Relaxed structures from a DFT study of CH4 adsorbed on Ir(211)

They can include metastable forms and reference structures, such as a clean host or a free molecule. Learned potentials proposed many of the starting structures, and made any amorphous part.

A slab (CH4Ir72), relaxed in rev-vdW-DF2 with the first 36 atoms held:
77
Lattice="10.5678 0 0 -2.1136 10.3543 0 0 0 25" pbc="T T F"
Ir 9.511 0.863 6
Ir 7.397 2.589 6
Ir 5.284 4.314 6
Ir 3.17 6.04 6
Ir 1.057 7.766 6
Ir -1.057 9.492 6
Ir 3.523 0 6.788
Ir 1.409 1.726 6.788
Ir -0.705 3.451 6.788
Ir 7.75 5.177 6.788
Ir 5.636 6.903 6.788
Ir 3.523 8.629 6.788
Ir 5.988 0.863 7.575
Ir 3.875 2.589 7.575
Ir 1.761 4.314 7.575
Ir -0.352 6.04 7.575
Ir 8.102 7.766 7.575
Ir 5.988 9.492 7.575
Ir 0 0 8.363
Ir 8.454 1.726 8.363
Ir 6.341 3.451 8.363
Ir 4.227 5.177 8.363
Ir 2.114 6.903 8.363
Ir 0 8.629 8.363
Ir 2.466 0.863 9.151
Ir 0.352 2.589 9.151
Ir 8.806 4.314 9.151
Ir 6.693 6.04 9.151
Ir 4.579 7.766 9.151
Ir 2.466 9.492 9.151
Ir 7.045 0 9.938
Ir 4.932 1.726 9.938
Ir 2.818 3.451 9.938
Ir 0.705 5.177 9.938
Ir -1.409 6.903 9.938
Ir 7.045 8.629 9.938
Ir 9.496 0.842 10.719
Ir 7.38 2.57 10.719
Ir 5.269 4.296 10.717
Ir 3.156 6.022 10.719
Ir 1.042 7.748 10.719
Ir -1.071 9.473 10.717
Ir 1.388 1.699 11.453
Ir 9.841 3.424 11.454
Ir 7.728 5.151 11.453
Ir 5.615 6.878 11.453
Ir 3.5 8.601 11.456
Ir 1.388 10.329 11.453
Ir 6.001 0.858 12.27
Ir 3.883 2.594 12.253
Ir 1.764 4.322 12.252
Ir -0.345 6.044 12.252
Ir 8.106 7.775 12.252
Ir 5.981 9.503 12.269
Ir 8.459 1.732 13.138
Ir 4.226 5.178 13.149
Ir 0.001 8.628 13.149
Ir 10.566 -0.001 13.152
Ir 6.341 3.449 13.152
Ir 2.112 6.901 13.153
Ir 2.448 0.847 13.773
Ir 0.342 2.577 13.775
Ir 8.798 4.302 13.775
Ir 6.681 6.019 13.773
Ir 4.569 7.746 13.775
Ir 2.448 9.477 13.775
Ir 4.85 1.663 14.494
Ir 2.758 3.376 14.496
Ir 0.644 5.103 14.5
Ir 9.097 6.828 14.496
Ir 7 8.535 14.493
Ir 4.891 10.304 14.525
H 7.587 0.661 16.347
H 4.371 9.637 16.983
C 7.156 0.113 17.241
H 6.603 0.869 17.809
H 5.907 10.082 17.793

A slab (CH4Ir72), relaxed in rev-vdW-DF2 with the first 36 atoms held:
77
Lattice="10.5678 0 0 -2.1136 10.3543 0 0 0 25" pbc="T T F"
Ir 9.511 0.863 6
Ir 7.397 2.589 6
Ir 5.284 4.314 6
Ir 3.17 6.04 6
Ir 1.057 7.766 6
Ir -1.057 9.492 6
Ir 3.523 0 6.788
Ir 1.409 1.726 6.788
Ir -0.705 3.451 6.788
Ir 7.75 5.177 6.788
Ir 5.636 6.903 6.788
Ir 3.523 8.629 6.788
Ir 5.988 0.863 7.575
Ir 3.875 2.589 7.575
Ir 1.761 4.314 7.575
Ir -0.352 6.04 7.575
Ir 8.102 7.766 7.575
Ir 5.988 9.492 7.575
Ir 0 0 8.363
Ir 8.454 1.726 8.363
Ir 6.341 3.451 8.363
Ir 4.227 5.177 8.363
Ir 2.114 6.903 8.363
Ir 0 8.629 8.363
Ir 2.466 0.863 9.151
Ir 0.352 2.589 9.151
Ir 8.806 4.314 9.151
Ir 6.693 6.04 9.151
Ir 4.579 7.766 9.151
Ir 2.466 9.492 9.151
Ir 7.045 0 9.938
Ir 4.932 1.726 9.938
Ir 2.818 3.451 9.938
Ir 0.705 5.177 9.938
Ir -1.409 6.903 9.938
Ir 7.045 8.629 9.938
Ir 9.496 0.845 10.717
Ir 7.383 2.571 10.719
Ir 5.269 4.297 10.719
Ir 3.156 6.022 10.717
Ir 1.042 7.745 10.719
Ir -1.075 9.473 10.719
Ir 1.388 1.7 11.453
Ir 9.842 3.426 11.454
Ir 7.727 5.15 11.456
Ir 5.616 6.877 11.454
Ir 3.501 8.602 11.453
Ir 1.387 10.328 11.454
Ir 5.992 0.871 12.252
Ir 3.882 2.593 12.252
Ir 1.765 4.324 12.253
Ir -0.36 6.053 12.272
Ir 8.116 7.761 12.272
Ir 5.997 9.496 12.253
Ir 8.453 1.727 13.149
Ir 4.228 5.176 13.149
Ir 0.007 8.637 13.132
Ir 6.339 3.449 13.152
Ir 2.111 6.903 13.152
Ir -2.113 10.352 13.152
Ir 2.458 0.852 13.776
Ir 0.341 2.567 13.773
Ir 8.796 4.295 13.776
Ir 6.676 6.026 13.776
Ir 4.56 7.75 13.773
Ir 2.457 9.481 13.776
Ir 4.872 1.652 14.5
Ir 2.757 3.378 14.496
Ir 0.66 5.082 14.493
Ir 9.116 6.85 14.531
Ir 6.961 8.566 14.493
Ir 4.872 10.28 14.496
H 8.943 6.641 16.544
H -0.42 8.094 16.472
C -0.995 7.402 17.105
H -0.305 6.81 17.716
H 8.861 7.972 17.713

A slab (CH4Ir72), relaxed in rev-vdW-DF2 with the first 36 atoms held:
77
Lattice="10.5678 0 0 -2.1136 10.3543 0 0 0 25" pbc="T T F"
Ir 9.511 0.863 6
Ir 7.397 2.589 6
Ir 5.284 4.314 6
Ir 3.17 6.04 6
Ir 1.057 7.766 6
Ir -1.057 9.492 6
Ir 3.523 0 6.788
Ir 1.409 1.726 6.788
Ir -0.705 3.451 6.788
Ir 7.75 5.177 6.788
Ir 5.636 6.903 6.788
Ir 3.523 8.629 6.788
Ir 5.988 0.863 7.575
Ir 3.875 2.589 7.575
Ir 1.761 4.314 7.575
Ir -0.352 6.04 7.575
Ir 8.102 7.766 7.575
Ir 5.988 9.492 7.575
Ir 0 0 8.363
Ir 8.454 1.726 8.363
Ir 6.341 3.451 8.363
Ir 4.227 5.177 8.363
Ir 2.114 6.903 8.363
Ir 0 8.629 8.363
Ir 2.466 0.863 9.151
Ir 0.352 2.589 9.151
Ir 8.806 4.314 9.151
Ir 6.693 6.04 9.151
Ir 4.579 7.766 9.151
Ir 2.466 9.492 9.151
Ir 7.045 0 9.938
Ir 4.932 1.726 9.938
Ir 2.818 3.451 9.938
Ir 0.705 5.177 9.938
Ir -1.409 6.903 9.938
Ir 7.045 8.629 9.938
Ir 9.496 0.845 10.719
Ir 7.383 2.571 10.717
Ir 5.269 4.294 10.719
Ir 3.153 6.021 10.719
Ir 1.042 7.748 10.717
Ir -1.071 9.473 10.719
Ir 1.387 1.698 11.456
Ir 9.843 3.426 11.453
Ir 7.728 5.151 11.453
Ir 5.614 6.876 11.454
Ir 3.501 8.602 11.453
Ir 1.388 10.329 11.453
Ir 5.992 0.872 12.252
Ir 3.868 2.6 12.27
Ir 1.774 4.31 12.27
Ir -0.344 6.045 12.253
Ir 8.105 7.773 12.252
Ir 5.995 9.496 12.252
Ir 8.455 1.725 13.149
Ir 4.232 5.183 13.138
Ir -0.001 8.629 13.149
Ir 6.339 3.451 13.152
Ir 2.113 6.901 13.152
Ir 8.453 10.352 13.153
Ir 2.455 0.843 13.775
Ir 0.335 2.574 13.775
Ir 8.789 4.299 13.774
Ir 6.682 6.029 13.776
Ir 4.571 7.753 13.776
Ir 2.454 9.471 13.773
Ir 4.886 1.632 14.493
Ir 2.778 3.402 14.526
Ir 0.622 5.114 14.494
Ir 9.098 6.827 14.496
Ir 6.985 8.555 14.5
Ir 4.87 10.28 14.496
H 3.378 4.134 16.336
H 2.278 2.763 16.99
C 2.949 3.596 17.237
H 3.816 3.218 17.791
H 2.398 4.359 17.798

A slab (CH4Ir72), relaxed in rev-vdW-DF2 with the first 36 atoms held:
77
Lattice="10.5678 0 0 -2.1136 10.3543 0 0 0 25" pbc="T T F"
Ir 9.511 0.863 6
Ir 7.397 2.589 6
Ir 5.284 4.314 6
Ir 3.17 6.04 6
Ir 1.057 7.766 6
Ir -1.057 9.492 6
Ir 3.523 0 6.788
Ir 1.409 1.726 6.788
Ir -0.705 3.451 6.788
Ir 7.75 5.177 6.788
Ir 5.636 6.903 6.788
Ir 3.523 8.629 6.788
Ir 5.988 0.863 7.575
Ir 3.875 2.589 7.575
Ir 1.761 4.314 7.575
Ir -0.352 6.04 7.575
Ir 8.102 7.766 7.575
Ir 5.988 9.492 7.575
Ir 0 0 8.363
Ir 8.454 1.726 8.363
Ir 6.341 3.451 8.363
Ir 4.227 5.177 8.363
Ir 2.114 6.903 8.363
Ir 0 8.629 8.363
Ir 2.466 0.863 9.151
Ir 0.352 2.589 9.151
Ir 8.806 4.314 9.151
Ir 6.693 6.04 9.151
Ir 4.579 7.766 9.151
Ir 2.466 9.492 9.151
Ir 7.045 0 9.938
Ir 4.932 1.726 9.938
Ir 2.818 3.451 9.938
Ir 0.705 5.177 9.938
Ir -1.409 6.903 9.938
Ir 7.045 8.629 9.938
Ir 9.496 0.845 10.719
Ir 7.383 2.57 10.717
Ir 5.269 4.294 10.719
Ir 3.153 6.021 10.719
Ir 1.042 7.748 10.717
Ir -1.071 9.473 10.719
Ir 1.387 1.698 11.456
Ir 9.843 3.426 11.453
Ir 7.728 5.151 11.453
Ir 5.614 6.876 11.454
Ir 3.501 8.602 11.453
Ir 1.388 10.329 11.453
Ir 5.992 0.872 12.253
Ir 3.868 2.6 12.27
Ir 1.774 4.309 12.27
Ir -0.344 6.045 12.253
Ir 8.105 7.773 12.252
Ir 5.995 9.496 12.252
Ir 8.455 1.725 13.149
Ir 4.232 5.183 13.138
Ir -0.001 8.629 13.149
Ir 6.338 3.451 13.152
Ir 2.113 6.901 13.152
Ir 8.453 10.352 13.153
Ir 2.455 0.843 13.775
Ir 0.335 2.574 13.775
Ir 8.789 4.298 13.773
Ir 6.682 6.029 13.776
Ir 4.571 7.753 13.776
Ir 2.454 9.471 13.773
Ir 4.886 1.632 14.493
Ir 2.777 3.401 14.525
Ir 0.622 5.114 14.493
Ir 9.098 6.827 14.496
Ir 6.985 8.555 14.5
Ir 4.87 10.28 14.496
H 3.355 4.113 16.35
H 2.241 2.741 16.981
C 2.914 3.569 17.242
H 3.772 3.183 17.803
H 2.359 4.33 17.802

A slab (CH4Ir72), relaxed in rev-vdW-DF2 with the first 36 atoms held:
77
Lattice="10.5678 0 0 -2.1136 10.3543 0 0 0 25" pbc="T T F"
Ir 9.511 0.863 6
Ir 7.397 2.589 6
Ir 5.284 4.314 6
Ir 3.17 6.04 6
Ir 1.057 7.766 6
Ir -1.057 9.492 6
Ir 3.523 0 6.788
Ir 1.409 1.726 6.788
Ir -0.705 3.451 6.788
Ir 7.75 5.177 6.788
Ir 5.636 6.903 6.788
Ir 3.523 8.629 6.788
Ir 5.988 0.863 7.575
Ir 3.875 2.589 7.575
Ir 1.761 4.314 7.575
Ir -0.352 6.04 7.575
Ir 8.102 7.766 7.575
Ir 5.988 9.492 7.575
Ir 0 0 8.363
Ir 8.454 1.726 8.363
Ir 6.341 3.451 8.363
Ir 4.227 5.177 8.363
Ir 2.114 6.903 8.363
Ir 0 8.629 8.363
Ir 2.466 0.863 9.151
Ir 0.352 2.589 9.151
Ir 8.806 4.314 9.151
Ir 6.693 6.04 9.151
Ir 4.579 7.766 9.151
Ir 2.466 9.492 9.151
Ir 7.045 0 9.938
Ir 4.932 1.726 9.938
Ir 2.818 3.451 9.938
Ir 0.705 5.177 9.938
Ir -1.409 6.903 9.938
Ir 7.045 8.629 9.938
Ir 9.494 0.844 10.719
Ir 7.383 2.571 10.717
Ir 5.27 4.296 10.719
Ir 3.156 6.022 10.719
Ir 1.042 7.748 10.717
Ir -1.072 9.471 10.719
Ir 1.387 1.699 11.454
Ir 9.842 3.425 11.453
Ir 7.729 5.152 11.453
Ir 5.614 6.875 11.456
Ir 3.502 8.603 11.453
Ir 1.388 10.328 11.453
Ir 5.997 0.868 12.253
Ir 3.878 2.596 12.252
Ir 1.768 4.319 12.252
Ir -0.349 6.049 12.252
Ir 8.095 7.777 12.27
Ir 6.001 9.487 12.27
Ir 0.005 0.006 13.138
Ir 6.34 3.452 13.149
Ir 2.114 6.902 13.149
Ir 8.454 1.724 13.152
Ir 4.226 5.175 13.153
Ir -0.002 8.628 13.152
Ir 2.455 0.852 13.775
Ir 0.343 2.576 13.775
Ir 8.795 4.294 13.774
Ir 6.682 6.02 13.775
Ir 4.562 7.751 13.775
Ir 2.448 9.476 13.773
Ir 4.871 1.65 14.496
Ir 2.758 3.378 14.5
Ir 0.643 5.103 14.496
Ir 9.113 6.81 14.494
Ir 7.005 8.579 14.526
Ir 4.849 10.291 14.493
H 7.585 9.31 16.342
H 6.47 7.947 16.987
C 7.143 8.777 17.239
H 8 8.397 17.805
H 6.589 9.545 17.791
